Relaxed structures: I4/mmm Ca4P2O(001) on P63mc BeO(10-10)

3 cells of Ca4P2O(001) on 5 of BeO(10-10), with [010] along [0001]; the film is strained by +0.0% and −2.6% in the plane and +0.8% along its normal. The learned potential PET-MAD placed the film on the substrate, for up to three pairs of terminations. DFT then relaxed up to 6 Å on each side of the interface, with the rest of the substrate held and the rest of the film rigid, and the same atoms of each slab alone.

The interface (70 Be, 36 Ca, 79 O and 18 P atoms), relaxed in r2SCAN+rVV10:
203
Lattice="0 4.3662 0 -13.4435 0 0 0 0 50.4" pbc="T T F"
O -10.756 2.743 6.753
O -8.067 2.743 6.753
O -5.379 2.743 6.753
O -2.69 2.743 6.753
O -0.001 2.743 6.753
Be -10.756 4.226 6.975
Be -8.068 4.226 6.975
Be -5.379 4.226 6.975
Be -2.69 4.226 6.975
Be -0.002 4.226 6.975
Be -12.1 2.197 7.387
Be -9.411 2.197 7.387
Be -6.722 2.197 7.387
Be -4.034 2.197 7.387
Be -1.345 2.197 7.387
O -12.101 0.538 7.452
O -9.412 0.538 7.452
O -6.724 0.538 7.452
O -4.035 0.538 7.452
O -1.346 0.538 7.452
O -12.1 2.722 9.045
O -9.412 2.722 9.045
O -6.723 2.722 9.045
O -4.034 2.722 9.045
O -1.345 2.722 9.045
Be -12.099 4.351 9.076
Be -9.41 4.351 9.076
Be -6.722 4.351 9.076
Be -4.033 4.351 9.076
Be -1.344 4.351 9.076
O -10.755 0.537 9.803
O -8.066 0.537 9.803
O -5.377 0.537 9.803
O -2.689 0.537 9.803
O 0 0.537 9.803
Be -10.755 2.193 9.797
Be -8.066 2.193 9.797
Be -5.378 2.193 9.797
Be -2.689 2.193 9.797
Be 0 2.193 9.797
Be -10.755 0 11.358
Be -8.066 0 11.358
Be -5.377 0 11.358
Be -2.689 0 11.358
Be 0 0 11.358
O -10.755 2.716 11.358
O -8.066 2.716 11.358
O -5.377 2.716 11.358
O -2.689 2.716 11.358
O 0 2.716 11.358
O -12.099 0.533 12.134
O -9.41 0.533 12.134
O -6.722 0.533 12.134
O -4.033 0.533 12.134
O -1.344 0.533 12.134
Be -12.099 2.183 12.134
Be -9.41 2.183 12.134
Be -6.722 2.183 12.134
Be -4.033 2.183 12.134
Be -1.344 2.183 12.134
Be -12.099 0 13.686
Be -9.41 0 13.686
Be -6.722 0 13.686
Be -4.033 0 13.686
Be -1.344 0 13.686
O -12.099 2.716 13.686
O -9.41 2.716 13.686
O -6.722 2.716 13.686
O -4.033 2.716 13.686
O -1.344 2.716 13.686
O -10.755 0.533 14.462
O -8.066 0.533 14.462
O -5.377 0.533 14.462
O -2.689 0.533 14.462
O 0 0.533 14.462
Be -10.755 2.183 14.462
Be -8.066 2.183 14.462
Be -5.377 2.183 14.462
Be -2.689 2.183 14.462
Be 0 2.183 14.462
Be -10.755 0 16.015
Be -8.066 0 16.015
Be -5.377 0 16.015
Be -2.689 0 16.015
Be 0 0 16.015
O -10.755 2.716 16.015
O -8.066 2.716 16.015
O -5.377 2.716 16.015
O -2.689 2.716 16.015
O 0 2.716 16.015
O -12.099 0.533 16.791
O -9.41 0.533 16.791
O -6.722 0.533 16.791
O -4.033 0.533 16.791
O -1.344 0.533 16.791
Be -12.099 2.183 16.791
Be -9.41 2.183 16.791
Be -6.722 2.183 16.791
Be -4.033 2.183 16.791
Be -1.344 2.183 16.791
Be -12.101 0.003 18.343
Be -9.412 0.005 18.342
Be -4.033 0.005 18.339
Be -1.336 0.003 18.344
O -1.351 2.716 18.349
Be -6.725 0.003 18.351
O -12.086 2.717 18.351
O -9.423 2.718 18.356
O -6.719 2.713 18.352
O -4.028 2.719 18.354
O -13.44 0.535 19.103
O -10.755 0.535 19.094
O -8.07 0.534 19.109
O -5.372 0.533 19.108
O -2.689 0.534 19.094
Be -13.43 2.173 19.085
Be -8.088 2.174 19.093
Be -5.359 2.174 19.106
Be -2.695 2.175 19.125
Be -10.756 2.177 19.159
Be -10.754 0.016 20.645
O -13.441 2.725 20.638
Be -13.422 0.006 20.721
Be -8.11 0.005 20.715
Be -5.331 0.007 20.695
Be -2.708 0.012 20.653
O -8.071 2.721 20.668
O -5.376 2.718 20.708
O -10.762 2.725 20.796
O -2.68 2.722 20.75
Be -6.736 2.082 21.157
Be -1.3 2.097 21.243
O -9.446 0.545 21.4
O -4.005 0.537 21.403
O -12.076 0.554 21.385
O -6.718 0.564 21.378
O -1.354 0.561 21.374
Be -12.175 2.119 21.437
Be -9.357 2.115 21.5
Be -4.054 2.107 21.539
Ca -10.874 0.179 23.348
Ca -2.231 0.19 23.423
Ca -6.444 0.191 23.56
P -8.726 2.433 23.913
P -4.273 2.424 23.946
P -13.165 2.45 23.851
Ca -13.199 0.237 25.903
O -10.966 0.229 26.047
Ca -8.748 0.233 26.009
O -6.488 0.226 26.034
O -2.014 0.228 25.965
Ca -10.99 2.412 25.968
Ca -6.513 2.409 26.03
Ca -1.951 2.411 25.967
Ca -4.241 0.231 26.062
P -13.21 2.412 28.04
P -8.728 2.412 28.04
P -4.247 2.412 28.04
Ca -10.969 0.229 28.599
Ca -6.488 0.229 28.599
Ca -2.006 0.229 28.599
Ca -13.21 2.412 30.915
Ca -8.728 2.412 30.915
Ca -4.247 2.412 30.915
P -10.969 0.229 31.475
P -6.488 0.229 31.475
P -2.006 0.229 31.475
Ca -13.21 0.229 33.539
Ca -8.729 0.229 33.539
Ca -4.248 0.229 33.539
O -13.209 2.412 33.54
Ca -10.968 2.412 33.541
O -8.728 2.412 33.54
Ca -6.487 2.412 33.541
O -4.247 2.412 33.54
Ca -2.006 2.412 33.541
P -10.969 0.229 35.605
P -6.488 0.229 35.605
P -2.007 0.229 35.605
Ca -13.209 2.412 36.165
Ca -8.728 2.412 36.165
Ca -4.247 2.412 36.165
Ca -10.969 0.229 38.48
Ca -6.488 0.229 38.48
Ca -2.007 0.229 38.48
P -13.209 2.412 39.04
P -8.728 2.412 39.04
P -4.247 2.412 39.04
Ca -13.21 0.226 41.123
Ca -8.729 0.226 41.123
Ca -4.247 0.226 41.123
Ca -10.968 2.409 41.11
Ca -6.487 2.409 41.11
Ca -2.006 2.409 41.11
O -10.97 0.227 41.161
O -6.489 0.227 41.161
O -2.007 0.227 41.161
P -13.213 2.409 43.197
P -8.732 2.409 43.197
P -4.251 2.409 43.197
Ca -10.97 0.235 43.652
Ca -6.489 0.235 43.652
Ca -2.007 0.235 43.652

The strained slab of I4/mmm Ca4P2O(001) alone (36 Ca, 9 O and 18 P atoms), relaxed in r2SCAN+rVV10:
63
Lattice="0 4.3662 0 -13.4435 0 0 0 0 33.6" pbc="T T F"
Ca -10.938 0.214 6.709
Ca -6.456 0.214 6.709
Ca -1.975 0.215 6.708
P -13.181 2.396 7.156
P -8.698 2.396 7.156
P -4.215 2.396 7.157
Ca -13.179 0.213 9.217
O -10.938 0.213 9.161
Ca -8.697 0.213 9.215
O -6.457 0.213 9.162
Ca -4.216 0.213 9.217
O -1.975 0.213 9.169
Ca -10.938 2.396 9.233
Ca -6.457 2.396 9.234
Ca -1.976 2.396 9.233
P -13.178 2.396 11.305
P -8.697 2.396 11.305
P -4.215 2.396 11.305
Ca -10.937 0.213 11.864
Ca -6.456 0.213 11.864
Ca -1.975 0.213 11.864
Ca -13.178 2.396 14.18
Ca -8.697 2.396 14.18
Ca -4.215 2.396 14.18
P -10.937 0.214 14.739
P -6.456 0.214 14.739
P -1.975 0.214 14.739
Ca -13.178 0.213 16.803
Ca -8.697 0.213 16.803
Ca -4.216 0.213 16.803
O -13.177 2.396 16.805
Ca -10.937 2.396 16.806
O -8.696 2.396 16.805
Ca -6.456 2.396 16.806
O -4.215 2.396 16.805
Ca -1.974 2.396 16.806
P -10.937 0.213 18.87
P -6.456 0.213 18.87
P -1.975 0.213 18.87
Ca -13.178 2.396 19.429
Ca -8.696 2.396 19.429
Ca -4.215 2.396 19.429
Ca -10.937 0.213 21.745
Ca -6.456 0.213 21.745
Ca -1.975 0.213 21.745
P -13.178 2.397 22.305
P -8.697 2.397 22.305
P -4.215 2.397 22.305
Ca -13.178 0.211 24.387
O -10.938 0.211 24.425
Ca -8.697 0.211 24.387
O -6.457 0.211 24.425
Ca -4.216 0.211 24.387
O -1.976 0.211 24.425
Ca -10.937 2.394 24.374
Ca -6.455 2.394 24.374
Ca -1.974 2.394 24.374
P -13.181 2.394 26.462
P -8.7 2.394 26.462
P -4.219 2.394 26.462
Ca -10.938 0.219 26.916
Ca -6.457 0.219 26.916
Ca -1.976 0.219 26.916
